Relaxed point defects in Sr2ZrSiO6 (Fm-3m)

Each is one defect in a periodic cell, named by the atoms that it adds and removes. Nearby atoms may have rearranged, and its site needn't be the most stable one. Unless it was free, the lattice is the bulk crystal's, which may come from another functional.

One interstitial H atom (HO24Si4Sr8Zr4, net moment 1 μB), relaxed in r2SCAN with the lattice free:
41
Lattice="0.0001 0 -7.7793 7.8001 -0.0541 -0.0001 0.0541 -7.7852 0" pbc="T T T"
O 7.792 -3.921 -5.984
O 3.929 -0.054 -5.988
Sr 5.873 -5.877 -5.868
Sr 1.946 -1.971 -5.856
Sr 5.853 -1.987 -5.874
O 0.074 -7.757 -5.722
Sr 1.983 -5.791 -5.738
O 3.898 -3.931 -5.713
Si 0.054 -7.769 -3.91
O 1.872 -7.778 -3.91
O 6.049 -7.816 -3.909
O 0.044 -5.954 -3.91
O 3.916 -5.73 -3.91
O 2.088 -3.901 -3.91
Si 3.915 -3.912 -3.91
O 5.716 -3.923 -3.909
Zr 7.783 -3.917 -3.909
O 3.908 -2.116 -3.909
O 7.803 -1.841 -3.909
Zr 3.909 -0.041 -3.91
O 0.075 -7.756 -2.096
Sr 1.983 -5.792 -2.082
O 3.898 -3.931 -2.106
Sr 5.873 -5.877 -1.951
Sr 1.946 -1.97 -1.963
Sr 5.853 -1.987 -1.945
O 7.792 -3.921 -1.835
O 3.928 -0.053 -1.831
Zr 7.853 -7.803 -0.02
H 1.704 -6.637 -0.02
O 3.918 -6.051 -0.02
O 7.621 -5.702 -0.019
O 1.795 -3.921 -0.02
Zr 3.893 -3.947 -0.02
O 5.959 -3.889 -0.02
Si 7.774 -3.928 -0.02
O 7.789 -2.123 -0.02
O 3.981 -1.882 -0.02
O 2.16 -0.309 -0.019
Si 3.947 -0.077 -0.02
O 5.728 -0.047 -0.02
